Relaxed structures from a DFT study of the perfect 60° dislocation in CdTe (F-43m)

They can include metastable forms and reference structures, such as a clean host or a free molecule. Learned potentials proposed many of the starting structures, and made any amorphous part.

A clean dipole's atoms and cell (144 Cd and 144 Te atoms), relaxed in r2SCAN:
288
Lattice="21.6709 -22.7716 -0.9011 26.3389 22.7716 0.7499 0 0 9.274" pbc="T T T"
Te 28.743 -0.566 -0.108
Te 20.817 -0.491 -0.075
Cd 26.513 -18.5 0.346
Te 26.612 -4.29 0.256
Cd 29.297 -3.369 0.26
Cd 21.209 -3.302 0.256
Cd 15.229 0.313 0.289
Te 23.757 -19.487 0.364
Cd 18.608 -18.49 0.424
Te 26.699 -15.646 0.441
Cd 21.416 -14.677 0.449
Te 24.085 -8.047 0.415
Cd 26.766 -7.136 0.399
Te 18.578 -4.276 0.357
Te 34.994 -4.104 0.357
Te 18.748 -15.662 0.515
Cd 29.414 -14.741 0.504
Te 29.502 -11.871 0.482
Te 21.464 -11.84 0.494
Cd 16.194 -10.876 0.549
Cd 24.136 -10.89 0.455
Te 16.112 -8.068 0.548
Te 32.236 -8.058 0.459
Cd 18.756 -7.094 0.468
Cd 34.908 -7.025 0.522
Cd 32.204 -10.953 0.561
Te 13.534 -11.817 0.676
Cd 35.085 0.826 0.735
Cd 10.811 -7.219 0.769
Cd 37.778 -3.382 0.823
Cd 13.327 -3.337 0.802
Te 8.129 -8.081 0.864
Te 10.748 -4.443 0.909
Cd 5.762 -3.205 0.947
Cd 9.23 0.415 0.863
Te 6.345 -0.444 0.976
Te 46.479 -0.523 1.078
Cd 41.395 0.509 1.075
Te 38.599 -0.533 1.203
Cd 1.2 0.529 1.225
Te 42.258 3.24 1.248
Te 10.275 3.162 1.317
Cd 37.253 4.594 1.28
Te 37.217 7.355 1.44
Cd 39.917 8.159 1.351
Te 12.828 -0.616 1.531
Te 34.687 3.506 1.546
Cd 34.495 11.897 1.531
Cd 13.111 3.953 1.63
Te 13.128 6.885 1.581
Cd 31.894 8.148 1.577
Te 15.833 10.829 1.562
Te 31.838 10.95 1.613
Cd 29.489 4.257 1.688
Te 21.291 7.081 1.741
Te 29.294 7.079 1.678
Cd 15.792 7.931 1.661
Cd 23.965 8.017 1.738
Te 23.901 10.857 1.703
Cd 18.517 11.784 1.662
Cd 26.566 11.834 1.684
Te 18.603 14.659 1.657
Te 26.609 14.667 1.722
Cd 21.303 15.59 1.736
Cd 29.263 15.7 1.677
Te 18.823 3.292 1.831
Te 21.517 18.443 1.825
Te 29.432 18.517 1.76
Cd 24.226 19.443 1.836
Te 26.878 3.244 1.854
Cd 21.494 4.244 1.859
Te 32.962 -0.482 2.051
Te 24.74 -0.518 2.25
Cd 27.379 0.444 2.183
Cd 19.581 0.544 2.245
Te 17.021 -0.533 2.39
Cd 25.215 -3.33 2.549
Te 22.547 -4.256 2.601
Te 30.76 -4.257 2.6
Cd 33.451 -3.302 2.609
Te 19.804 -19.544 2.731
Cd 22.511 -18.48 2.683
Te 28.154 -8.055 2.722
Cd 22.731 -7.09 2.727
Cd 17.304 -3.326 2.709
Te 22.702 -15.644 2.767
Cd 25.391 -14.686 2.758
Cd 17.504 -14.617 2.833
Te 25.472 -11.836 2.772
Cd 20.152 -10.862 2.812
Cd 28.163 -10.916 2.796
Te 20.069 -8.033 2.804
Cd 30.843 -7.131 2.764
Te 14.845 -15.587 2.914
Te 33.518 -11.972 2.893
Te 17.485 -11.802 2.893
Te 36.233 -8.041 2.865
Cd 14.816 -7.275 2.924
Te 14.764 -4.478 2.93
Cd 12.183 -10.932 3.004
Te 12.144 -8.141 3.074
Cd 38.944 -7.163 3.079
Cd 6.805 -7.149 3.183
Te 39.13 -4.281 3.153
Cd 9.455 -3.449 3.224
Cd 41.881 -3.352 3.234
Te 6.801 -4.357 3.288
Te 9.498 -0.704 3.358
Cd 5.372 0.495 3.417
Cd 45.211 0.489 3.384
Te 2.544 -0.485 3.464
Te 42.471 -0.54 3.453
Cd 38.229 0.907 3.546
Te 6.139 3.295 3.565
Cd 8.933 4.148 3.614
Cd 41.16 4.385 3.569
Te 38.422 3.63 3.678
Te 9.065 7.033 3.718
Cd 33.295 4.437 3.823
Cd 35.88 8.196 3.78
Te 35.833 10.989 3.842
Te 33.242 7.227 3.885
Cd 11.791 7.894 3.887
Cd 14.506 11.828 3.87
Cd 30.502 11.868 3.938
Te 14.692 3.135 4.01
Te 17.219 7.054 3.998
Cd 27.956 8.022 4.006
Te 19.879 10.855 3.987
Te 27.869 10.851 4.001
Cd 22.562 11.797 4.023
Te 22.638 14.646 4.046
Te 30.488 14.676 4.002
Cd 25.317 15.632 4.049
Te 30.779 3.285 4.052
Cd 17.34 4.192 4.106
Te 25.307 7.059 4.065
Cd 19.903 7.995 4.054
Te 25.531 18.468 4.135
Cd 28.214 19.512 4.103
Te 22.882 3.276 4.203
Cd 25.539 4.23 4.165
Cd 31.432 0.538 4.265
Te 13.04 -0.661 4.354
Te 28.828 -0.545 4.476
Cd 15.596 0.357 4.646
Cd 23.409 0.477 4.567
Te 20.766 -0.471 4.663
Te 26.62 -4.279 4.877
Cd 29.304 -3.357 4.892
Cd 21.214 -3.28 4.919
Te 23.766 -19.488 4.992
Cd 18.593 -18.498 5.039
Cd 26.521 -18.501 4.986
Te 24.093 -8.046 5.039
Cd 26.772 -7.126 5.028
Te 34.983 -4.096 4.997
Te 18.747 -15.669 5.134
Te 26.7 -15.647 5.073
Cd 21.416 -14.681 5.093
Cd 29.416 -14.748 5.124
Te 29.503 -11.875 5.117
Te 21.467 -11.844 5.12
Cd 24.138 -10.89 5.088
Te 32.236 -8.055 5.096
Cd 18.74 -7.077 5.13
Te 18.58 -4.254 5.073
Cd 13.363 -3.369 5.11
Cd 16.188 -10.859 5.241
Cd 32.203 -10.949 5.196
Cd 34.907 -7.013 5.161
Te 13.532 -11.821 5.315
Te 16.099 -8.049 5.31
Cd 10.821 -7.199 5.394
Cd 37.757 -3.308 5.441
Te 8.14 -8.07 5.485
Te 10.783 -4.42 5.496
Cd 5.762 -3.194 5.639
Te 46.502 -0.534 5.656
Cd 1.218 0.528 5.72
Cd 9.216 0.454 5.839
Cd 41.282 0.482 5.814
Te 38.444 -0.475 5.925
Te 6.351 -0.433 5.855
Te 42.244 3.207 5.869
Te 10.259 3.197 5.967
Cd 39.906 8.155 5.988
Te 34.644 3.509 6.132
Cd 37.244 4.544 6.103
Te 37.215 7.32 6.095
Cd 13.114 3.92 6.247
Te 13.128 6.865 6.22
Cd 31.899 8.146 6.211
Te 15.832 10.822 6.202
Te 31.844 10.95 6.248
Cd 34.498 11.908 6.164
Te 29.301 7.074 6.325
Cd 15.788 7.921 6.305
Te 23.897 10.852 6.345
Cd 18.515 11.776 6.303
Cd 26.56 11.834 6.323
Te 18.607 14.65 6.298
Cd 29.26 15.703 6.337
Cd 29.509 4.252 6.412
Te 21.281 7.063 6.382
Cd 23.952 8.009 6.382
Te 26.606 14.668 6.371
Cd 21.306 15.589 6.361
Te 21.519 18.44 6.444
Te 29.433 18.521 6.435
Cd 24.228 19.435 6.447
Te 26.893 3.245 6.499
Te 18.794 3.283 6.471
Cd 21.477 4.218 6.498
Te 32.641 -0.595 6.668
Cd 27.465 0.45 6.774
Te 24.823 -0.521 6.867
Cd 19.322 0.498 6.935
Te 22.581 -4.264 7.232
Te 30.73 -4.295 7.24
Cd 25.244 -3.337 7.189
Te 16.678 -0.471 7.167
Cd 34.86 0.934 7.179
Cd 22.507 -18.5 7.315
Cd 33.428 -3.353 7.26
Cd 17.186 -3.271 7.35
Te 19.794 -19.52 7.363
Te 22.703 -15.658 7.405
Cd 25.39 -14.695 7.394
Te 25.462 -11.844 7.41
Cd 20.168 -10.876 7.444
Cd 28.154 -10.931 7.429
Te 20.096 -8.051 7.428
Te 28.134 -8.07 7.358
Cd 30.823 -7.162 7.402
Cd 22.752 -7.098 7.358
Cd 17.503 -14.671 7.464
Te 33.52 -11.966 7.527
Te 17.514 -11.857 7.522
Te 36.241 -8.034 7.498
Cd 12.207 -10.9 7.64
Cd 14.726 -6.983 7.586
Te 14.534 -4.166 7.6
Te 12.141 -8.104 7.712
Cd 38.949 -7.142 7.707
Cd 6.892 -7.066 7.818
Te 39.133 -4.259 7.764
Te 7.007 -4.263 7.918
Cd 41.896 -3.375 7.871
Cd 9.664 -3.275 7.853
Te 10.617 -0.651 7.965
Cd 45.33 0.489 7.998
Te 42.579 -0.576 8.054
Te 2.291 -0.47 8.109
Cd 4.967 0.566 8.062
Te 6.118 3.285 8.208
Cd 41.189 4.371 8.19
Cd 37.422 0.823 8.304
Te 38.502 3.437 8.331
Cd 8.933 4.188 8.283
Te 41.171 7.165 8.298
Te 9.058 7.059 8.359
Cd 35.875 8.242 8.405
Cd 33.383 4.467 8.493
Te 33.243 7.253 8.526
Cd 11.793 7.899 8.516
Te 35.848 11.028 8.476
Cd 14.507 11.837 8.504
Te 17.193 6.995 8.638
Cd 27.966 8.056 8.637
Te 19.865 10.827 8.626
Te 27.894 10.883 8.635
Cd 30.532 11.91 8.572
Te 30.566 14.725 8.636
Te 14.615 3.054 8.665
Te 30.866 3.231 8.706
Te 25.322 7.068 8.698
Cd 19.873 7.961 8.689
Cd 22.544 11.783 8.66
Te 22.612 14.634 8.685
Cd 25.286 15.618 8.689
Cd 28.141 19.492 8.741
Te 22.883 3.278 8.837
Cd 17.286 4.115 8.753
Cd 25.533 4.236 8.796
Te 25.473 18.456 8.776
Cd 31.354 0.412 9.039
Cd 23.451 0.481 9.141

A clean dipole's atoms and cell (144 Cd and 144 Te atoms), relaxed in r2SCAN:
288
Lattice="21.8177 -22.751 -1.074 26.1706 22.751 0.3737 0 0 9.274" pbc="T T T"
Te 26.587 -4.245 -0.136
Cd 21.194 -3.28 -0.126
Cd 29.296 -3.295 -0.125
Te 18.566 -4.286 0.024
Te 35.064 -3.907 -0.023
Te 24.123 -8.023 0.109
Te 32.306 -7.932 0.08
Cd 26.802 -7.078 0.053
Cd 34.981 -6.791 0.115
Te 23.9 -19.423 0.248
Cd 26.586 -18.426 0.234
Te 26.8 -15.592 0.243
Cd 29.489 -14.636 0.223
Te 29.584 -11.788 0.17
Cd 24.19 -10.863 0.207
Cd 32.277 -10.797 0.178
Cd 18.788 -7.119 0.231
Cd 18.649 -18.513 0.311
Cd 21.472 -14.674 0.3
Te 21.531 -11.833 0.297
Cd 37.969 -3.121 0.332
Te 12.841 -0.679 0.313
Te 18.833 -15.672 0.395
Cd 16.23 -10.958 0.456
Te 16.166 -8.125 0.473
Cd 13.41 -3.466 0.47
Te 13.587 -11.912 0.616
Te 46.747 -0.519 0.569
Cd 41.498 0.445 0.575
Cd 10.88 -7.393 0.725
Te 38.811 -0.444 0.79
Te 42.187 3.234 0.778
Te 8.188 -8.138 0.874
Te 10.876 -4.574 0.928
Cd 39.754 8.01 0.904
Cd 5.873 -3.233 1.049
Te 34.472 3.372 1.039
Cd 37.091 4.356 0.971
Te 37.08 7.189 1.04
Cd 34.384 11.783 1.142
Cd 9.328 0.621 1.206
Cd 31.785 8.089 1.192
Te 31.712 10.918 1.244
Te 6.675 -0.465 1.327
Cd 1.43 0.535 1.254
Te 10.233 3.284 1.307
Te 13.05 6.981 1.339
Te 29.152 7.09 1.339
Te 15.738 10.917 1.315
Cd 29.163 15.682 1.35
Cd 13.092 4.096 1.361
Cd 29.361 4.255 1.39
Te 21.165 7.068 1.448
Cd 15.727 8.046 1.398
Cd 23.847 8.018 1.425
Te 23.791 10.86 1.396
Cd 18.444 11.84 1.387
Cd 26.454 11.836 1.351
Te 18.53 14.686 1.391
Te 26.518 14.679 1.406
Cd 21.226 15.629 1.429
Te 16.508 -0.612 1.529
Te 18.661 3.285 1.525
Te 26.722 3.262 1.531
Te 21.487 18.46 1.51
Te 29.394 18.522 1.474
Cd 24.173 19.454 1.514
Cd 21.365 4.23 1.555
Te 32.511 -0.472 1.741
Cd 19.165 0.476 1.713
Te 24.56 -0.516 1.809
Cd 27.228 0.459 1.809
Te 22.528 -4.252 2.211
Te 30.743 -4.204 2.22
Cd 25.203 -3.301 2.163
Cd 33.466 -3.156 2.241
Cd 17.245 -3.324 2.322
Cd 34.966 0.769 2.349
Te 28.183 -8.004 2.379
Cd 22.773 -7.084 2.423
Cd 30.875 -7.043 2.389
Te 25.538 -11.801 2.526
Te 33.587 -11.847 2.505
Cd 28.218 -10.847 2.485
Te 36.285 -7.901 2.455
Te 19.935 -19.487 2.626
Cd 22.586 -18.457 2.57
Te 22.797 -15.621 2.615
Cd 25.458 -14.642 2.563
Cd 20.204 -10.89 2.618
Te 20.121 -8.052 2.55
Cd 39.022 -7.063 2.636
Cd 17.542 -14.7 2.719
Te 39.24 -4.231 2.673
Te 17.562 -11.867 2.767
Cd 14.84 -7.224 2.8
Te 14.695 -4.396 2.785
Cd 41.977 -3.305 2.757
Cd 12.252 -11.044 2.945
Te 42.782 -0.55 2.902
Cd 45.459 0.469 2.89
Te 12.221 -8.221 3.035
Cd 40.972 4.281 3.103
Cd 6.921 -7.17 3.204
Cd 37.469 0.616 3.202
Te 41.072 7.106 3.214
Cd 9.688 -3.577 3.27
Te 38.344 3.393 3.276
Cd 33.276 4.404 3.344
Te 7.017 -4.327 3.357
Cd 35.782 8.093 3.366
Te 33.113 7.212 3.501
Te 35.726 10.917 3.451
Te 10.385 -0.766 3.59
Te 2.718 -0.461 3.572
Cd 5.389 0.574 3.64
Te 6.107 3.346 3.626
Cd 8.844 4.279 3.624
Te 9.006 7.117 3.618
Cd 11.727 8.034 3.65
Cd 30.408 11.855 3.571
Cd 14.428 11.977 3.622
Cd 15.133 0.435 3.698
Te 14.554 3.228 3.696
Te 30.675 3.325 3.713
Te 17.108 7.087 3.728
Te 25.18 7.068 3.745
Cd 27.84 8.038 3.661
Te 19.781 10.868 3.708
Te 27.762 10.877 3.665
Cd 22.466 11.818 3.716
Te 22.547 14.659 3.745
Te 30.429 14.69 3.66
Cd 25.213 15.643 3.73
Cd 17.267 4.244 3.82
Cd 25.401 4.235 3.839
Cd 19.814 8.024 3.761
Te 25.476 18.479 3.828
Cd 28.129 19.509 3.8
Te 22.727 3.278 3.887
Cd 31.187 0.541 4.018
Te 20.529 -0.504 4.066
Cd 23.209 0.467 4.098
Te 28.568 -0.525 4.153
Te 26.587 -4.245 4.501
Cd 21.195 -3.28 4.511
Cd 29.296 -3.295 4.512
Te 35.063 -3.908 4.614
Te 24.123 -8.023 4.746
Te 32.306 -7.933 4.717
Cd 26.802 -7.077 4.69
Te 18.566 -4.286 4.661
Te 29.584 -11.789 4.807
Cd 24.19 -10.863 4.844
Cd 32.277 -10.797 4.815
Cd 34.98 -6.792 4.752
Te 23.9 -19.423 4.885
Cd 18.649 -18.512 4.948
Cd 26.586 -18.426 4.871
Te 26.8 -15.592 4.88
Cd 21.472 -14.674 4.937
Cd 29.489 -14.636 4.86
Te 21.531 -11.833 4.934
Cd 18.788 -7.119 4.868
Te 18.833 -15.672 5.032
Cd 37.967 -3.121 4.969
Te 12.841 -0.679 4.95
Cd 16.23 -10.958 5.093
Te 16.165 -8.125 5.11
Cd 13.41 -3.466 5.107
Te 46.748 -0.519 5.205
Cd 41.496 0.446 5.214
Te 13.587 -11.912 5.253
Cd 10.88 -7.393 5.362
Te 38.809 -0.443 5.428
Te 42.187 3.235 5.416
Te 8.188 -8.138 5.511
Cd 39.755 8.01 5.541
Te 10.876 -4.574 5.565
Cd 37.091 4.357 5.607
Cd 5.873 -3.233 5.686
Te 34.473 3.372 5.676
Te 37.08 7.19 5.677
Cd 9.328 0.621 5.843
Cd 31.785 8.089 5.829
Cd 34.384 11.783 5.779
Cd 1.431 0.536 5.891
Te 10.233 3.284 5.944
Te 31.712 10.918 5.881
Te 6.674 -0.465 5.964
Cd 13.093 4.096 5.999
Cd 29.36 4.255 6.027
Te 13.05 6.981 5.976
Te 29.152 7.09 5.976
Cd 15.727 8.046 6.035
Te 15.738 10.917 5.952
Te 23.791 10.86 6.033
Cd 18.444 11.84 6.024
Cd 26.454 11.836 5.988
Te 18.53 14.686 6.028
Te 26.518 14.679 6.043
Cd 29.163 15.682 5.987
Te 21.165 7.068 6.085
Cd 23.847 8.018 6.062
Cd 21.226 15.629 6.065
Te 21.487 18.46 6.147
Te 29.394 18.522 6.111
Te 16.508 -0.612 6.166
Te 18.661 3.285 6.162
Te 26.721 3.262 6.168
Cd 21.365 4.23 6.192
Cd 24.173 19.454 6.151
Te 24.56 -0.516 6.446
Te 32.513 -0.471 6.379
Cd 19.165 0.476 6.35
Cd 27.228 0.459 6.445
Te 22.528 -4.252 6.848
Cd 25.203 -3.301 6.8
Te 30.743 -4.203 6.857
Cd 33.466 -3.157 6.878
Te 28.183 -8.005 7.016
Cd 30.875 -7.042 7.026
Cd 17.245 -3.324 6.959
Cd 34.966 0.772 6.992
Te 33.587 -11.847 7.142
Cd 28.218 -10.847 7.122
Te 36.285 -7.901 7.092
Cd 22.773 -7.084 7.06
Cd 22.586 -18.457 7.207
Cd 25.458 -14.642 7.2
Te 25.538 -11.801 7.163
Te 20.121 -8.052 7.187
Te 19.935 -19.486 7.263
Te 22.797 -15.621 7.252
Cd 20.204 -10.89 7.255
Cd 39.022 -7.063 7.273
Te 39.24 -4.231 7.309
Cd 17.542 -14.701 7.356
Te 17.562 -11.867 7.404
Cd 14.84 -7.224 7.437
Te 14.695 -4.396 7.422
Cd 41.977 -3.305 7.394
Te 42.783 -0.55 7.537
Cd 45.46 0.469 7.526
Cd 12.252 -11.044 7.582
Te 12.221 -8.221 7.672
Cd 40.972 4.281 7.74
Cd 6.921 -7.17 7.841
Cd 37.47 0.618 7.841
Cd 9.688 -3.577 7.907
Te 38.344 3.395 7.913
Te 41.072 7.106 7.851
Te 7.017 -4.327 7.994
Cd 33.276 4.405 7.98
Cd 35.782 8.093 8.003
Te 33.112 7.213 8.138
Te 35.726 10.918 8.088
Te 10.385 -0.766 8.227
Te 2.718 -0.461 8.21
Cd 30.408 11.854 8.208
Cd 15.133 0.435 8.335
Cd 5.389 0.574 8.277
Te 14.554 3.228 8.333
Te 6.107 3.346 8.264
Te 30.675 3.325 8.35
Cd 8.844 4.279 8.261
Te 9.006 7.117 8.255
Cd 11.727 8.034 8.287
Cd 27.84 8.038 8.297
Te 19.781 10.868 8.345
Te 27.762 10.877 8.302
Cd 14.428 11.977 8.259
Te 30.429 14.69 8.297
Te 17.108 7.088 8.365
Te 25.18 7.068 8.382
Cd 19.814 8.024 8.398
Cd 22.466 11.818 8.353
Te 22.547 14.659 8.382
Cd 25.213 15.643 8.367
Cd 28.128 19.509 8.437
Te 22.727 3.278 8.524
Cd 17.267 4.244 8.457
Cd 25.401 4.234 8.476
Te 25.476 18.479 8.465
Te 20.529 -0.503 8.703
Cd 23.209 0.467 8.735
Cd 31.185 0.539 8.655
Te 28.567 -0.526 8.79

A clean dipole's atoms and cell (144 Cd and 144 Te atoms), relaxed in r2SCAN:
288
Lattice="20.1121 -22.7209 -2.2905 28.0544 22.7209 2.3478 0 0 9.274" pbc="T T T"
Te 16.755 -17.513 0.022
Te 24.783 -17.513 0.032
Cd 19.431 -16.566 0.027
Cd 27.459 -16.566 0.036
Te 19.424 -13.726 0.025
Te 27.451 -13.727 0.034
Cd 14.072 -12.779 0.019
Cd 22.1 -12.779 0.029
Cd 30.127 -12.779 0.038
Te 14.065 -9.939 0.017
Te 22.092 -9.94 0.027
Te 30.12 -9.94 0.036
Cd 8.713 -8.992 0.012
Cd 16.741 -8.992 0.022
Cd 24.768 -8.992 0.031
Cd 32.796 -8.992 0.041
Te 8.706 -6.153 0.01
Te 16.734 -6.153 0.02
Te 24.761 -6.153 0.029
Te 32.789 -6.153 0.039
Cd 11.382 -5.205 0.014
Cd 19.41 -5.205 0.024
Cd 27.437 -5.206 0.034
Cd 35.465 -5.206 0.043
Te 3.346 -2.366 0.003
Te 11.375 -2.366 0.013
Te 19.402 -2.366 0.022
Te 27.43 -2.366 0.032
Te 35.457 -2.366 0.041
Cd 6.023 -1.419 0.008
Cd 14.051 -1.419 0.017
Cd 22.078 -1.419 0.027
Cd 30.106 -1.418 0.036
Cd 38.134 -1.418 0.046
Te 43.485 -2.366 0.051
Cd 46.161 -1.419 0.056
Cd 20.776 -20.353 2.347
Te 20.769 -17.513 2.346
Cd 15.417 -16.566 2.34
Te 15.41 -13.726 2.338
Te 23.438 -13.726 2.348
Cd 18.086 -12.779 2.343
Te 10.051 -9.939 2.331
Te 18.079 -9.939 2.341
Cd 12.727 -8.992 2.336
Cd 20.755 -8.992 2.345
Te 12.72 -6.153 2.333
Te 20.747 -6.153 2.343
Cd 7.368 -5.205 2.328
Cd 15.396 -5.205 2.338
Cd 23.423 -5.205 2.348
Te 7.36 -2.366 2.326
Te 15.389 -2.366 2.336
Te 23.416 -2.366 2.345
Cd 2.009 -1.418 2.322
Cd 10.036 -1.418 2.331
Cd 18.065 -1.419 2.34
Cd 26.092 -1.419 2.35
Te 2.001 1.421 2.32
Te 10.03 1.421 2.329
Te 18.057 1.421 2.338
Te 26.085 1.421 2.348
Cd 4.678 2.368 2.324
Cd 12.706 2.368 2.333
Cd 20.733 2.368 2.343
Te 12.698 5.207 2.332
Te 20.726 5.207 2.341
Cd 15.374 6.155 2.336
Cd 23.402 6.155 2.345
Te 15.367 8.994 2.334
Te 23.395 8.994 2.343
Cd 18.043 9.942 2.338
Cd 26.071 9.942 2.347
Te 18.035 12.781 2.336
Te 26.063 12.781 2.346
Cd 20.711 13.729 2.341
Te 20.704 16.568 2.339
Te 28.732 16.568 2.348
Cd 23.38 17.516 2.343
Cd 23.445 -16.566 2.35
Cd 26.114 -12.779 2.352
Te 26.106 -9.94 2.35
Te 34.133 -9.94 2.36
Cd 28.782 -8.992 2.355
Cd 36.81 -8.993 2.364
Te 28.775 -6.153 2.353
Te 36.802 -6.153 2.362
Cd 31.451 -5.206 2.357
Cd 39.478 -5.206 2.366
Te 31.444 -2.366 2.355
Te 39.471 -2.366 2.365
Cd 34.12 -1.419 2.359
Cd 42.147 -1.419 2.369
Te 34.113 1.421 2.357
Te 42.14 1.421 2.367
Cd 28.761 2.368 2.352
Cd 36.789 2.369 2.362
Cd 44.817 2.368 2.372
Te 28.754 5.208 2.35
Te 36.782 5.208 2.36
Cd 31.43 6.155 2.355
Cd 39.458 6.155 2.364
Te 31.422 8.995 2.353
Te 39.45 8.995 2.362
Cd 34.098 9.942 2.357
Te 34.091 12.782 2.356
Cd 28.739 13.729 2.35
Cd 31.408 17.516 2.353
Cd 8.713 -8.992 4.649
Te 8.706 -6.153 4.647
Te 3.347 -2.366 4.641
Te 11.374 -2.366 4.649
Cd 6.023 -1.419 4.645
Te 6.016 1.421 4.643
Cd 8.691 2.368 4.647
Te 8.684 5.207 4.646
Cd 11.36 6.155 4.65
Te 11.353 8.994 4.648
Te 16.755 -17.513 4.659
Te 24.783 -17.513 4.669
Cd 19.431 -16.566 4.664
Cd 27.459 -16.566 4.673
Te 19.424 -13.726 4.662
Te 27.451 -13.727 4.671
Cd 14.072 -12.779 4.656
Cd 22.1 -12.779 4.666
Cd 30.127 -12.779 4.675
Te 14.065 -9.939 4.654
Te 22.092 -9.94 4.664
Te 30.12 -9.94 4.673
Cd 16.741 -8.992 4.659
Cd 24.768 -8.992 4.668
Cd 32.796 -8.992 4.678
Te 16.734 -6.153 4.657
Te 24.761 -6.153 4.666
Te 32.789 -6.153 4.676
Cd 11.382 -5.205 4.652
Cd 19.41 -5.205 4.661
Cd 27.437 -5.206 4.671
Cd 35.465 -5.206 4.68
Te 19.402 -2.366 4.659
Te 27.43 -2.366 4.669
Te 35.458 -2.366 4.678
Te 43.485 -2.366 4.688
Cd 14.05 -1.419 4.654
Cd 22.078 -1.419 4.664
Cd 30.106 -1.419 4.673
Cd 38.134 -1.418 4.683
Cd 46.161 -1.419 4.693
Te 14.043 1.421 4.652
Te 22.071 1.421 4.662
Te 30.099 1.421 4.671
Te 38.127 1.421 4.681
Te 46.154 1.421 4.691
Cd 16.72 2.368 4.657
Cd 24.747 2.368 4.666
Cd 32.775 2.368 4.675
Cd 40.803 2.368 4.685
Te 16.712 5.207 4.655
Te 24.74 5.208 4.664
Te 32.768 5.208 4.674
Te 40.795 5.208 4.683
Cd 19.388 6.155 4.659
Cd 27.416 6.155 4.669
Cd 35.444 6.155 4.678
Te 19.381 8.994 4.657
Te 27.408 8.995 4.666
Te 35.436 8.995 4.676
Cd 14.029 9.942 4.652
Cd 22.057 9.942 4.661
Cd 30.085 9.942 4.671
Cd 38.113 9.942 4.681
Te 22.049 12.781 4.659
Te 30.077 12.781 4.669
Cd 24.725 13.729 4.664
Cd 32.753 13.729 4.674
Te 24.718 16.568 4.662
Te 32.746 16.569 4.672
Cd 27.394 17.515 4.666
Te 27.387 20.355 4.665
Cd 20.776 -20.352 6.984
Te 20.769 -17.513 6.983
Cd 15.417 -16.566 6.977
Cd 23.445 -16.566 6.987
Te 15.41 -13.726 6.975
Te 23.438 -13.727 6.985
Cd 18.086 -12.779 6.98
Cd 26.114 -12.779 6.989
Te 10.051 -9.939 6.968
Te 18.079 -9.939 6.978
Te 26.106 -9.94 6.987
Te 34.134 -9.94 6.997
Cd 12.727 -8.992 6.973
Cd 20.755 -8.992 6.982
Cd 28.782 -8.992 6.992
Cd 36.81 -8.993 7.001
Te 12.72 -6.153 6.97
Te 20.747 -6.153 6.98
Te 28.775 -6.153 6.99
Te 36.802 -6.153 6.999
Cd 7.368 -5.206 6.965
Cd 15.396 -5.205 6.975
Cd 23.423 -5.205 6.985
Cd 31.451 -5.205 6.994
Cd 39.478 -5.205 7.003
Te 7.361 -2.366 6.964
Te 15.388 -2.366 6.973
Te 23.416 -2.366 6.983
Te 31.444 -2.366 6.992
Te 39.471 -2.366 7.002
Cd 2.008 -1.418 6.959
Cd 10.037 -1.419 6.968
Cd 18.064 -1.419 6.977
Cd 26.092 -1.419 6.987
Cd 34.12 -1.419 6.997
Cd 42.147 -1.419 7.006
Te 2.002 1.421 6.957
Te 10.029 1.42 6.966
Te 18.057 1.421 6.975
Te 26.085 1.421 6.985
Te 34.113 1.421 6.995
Te 42.14 1.421 7.004
Cd 4.678 2.368 6.961
Cd 12.705 2.368 6.97
Cd 20.733 2.368 6.98
Cd 28.761 2.368 6.989
Cd 36.789 2.368 6.999
Cd 44.816 2.368 7.009
Te 12.698 5.207 6.969
Te 20.726 5.207 6.978
Te 28.754 5.208 6.988
Te 36.782 5.208 6.997
Cd 15.374 6.155 6.973
Cd 23.402 6.155 6.982
Cd 31.43 6.155 6.992
Cd 39.458 6.155 7.002
Te 15.367 8.994 6.971
Te 23.395 8.995 6.98
Te 31.422 8.995 6.99
Te 39.45 8.995 6.999
Cd 18.043 9.941 6.975
Cd 26.071 9.942 6.984
Cd 34.098 9.942 6.994
Te 18.035 12.781 6.973
Te 26.063 12.781 6.983
Te 34.091 12.782 6.993
Cd 20.711 13.729 6.978
Cd 28.739 13.729 6.987
Te 20.704 16.568 6.976
Te 28.732 16.568 6.985
Cd 23.38 17.515 6.98
Cd 31.408 17.516 6.99
Te 6.016 1.421 9.28
Te 14.043 1.421 9.289
Te 22.071 1.421 9.299
Te 30.099 1.421 9.308
Te 38.126 1.421 9.318
Te 46.154 1.421 9.328
Cd 8.692 2.368 9.284
Cd 16.719 2.368 9.293
Cd 24.747 2.368 9.303
Cd 32.775 2.368 9.313
Cd 40.803 2.368 9.322
Te 8.684 5.207 9.283
Te 16.712 5.207 9.292
Te 24.74 5.208 9.301
Te 32.768 5.208 9.311
Te 40.796 5.208 9.32
Cd 11.36 6.155 9.287
Cd 19.388 6.155 9.296
Cd 27.416 6.155 9.306
Cd 35.444 6.155 9.315
Te 11.353 8.994 9.285
Te 19.381 8.994 9.294
Te 27.408 8.995 9.303
Te 35.436 8.995 9.313
Cd 14.029 9.942 9.289
Cd 22.057 9.942 9.298
Cd 30.085 9.942 9.308
Cd 38.113 9.942 9.318
Te 22.049 12.781 9.297
Te 30.077 12.781 9.306
Cd 24.725 13.729 9.301
Cd 32.753 13.729 9.311
Te 24.718 16.568 9.299
Te 32.746 16.568 9.309
Cd 27.394 17.516 9.303
Te 27.387 20.355 9.302
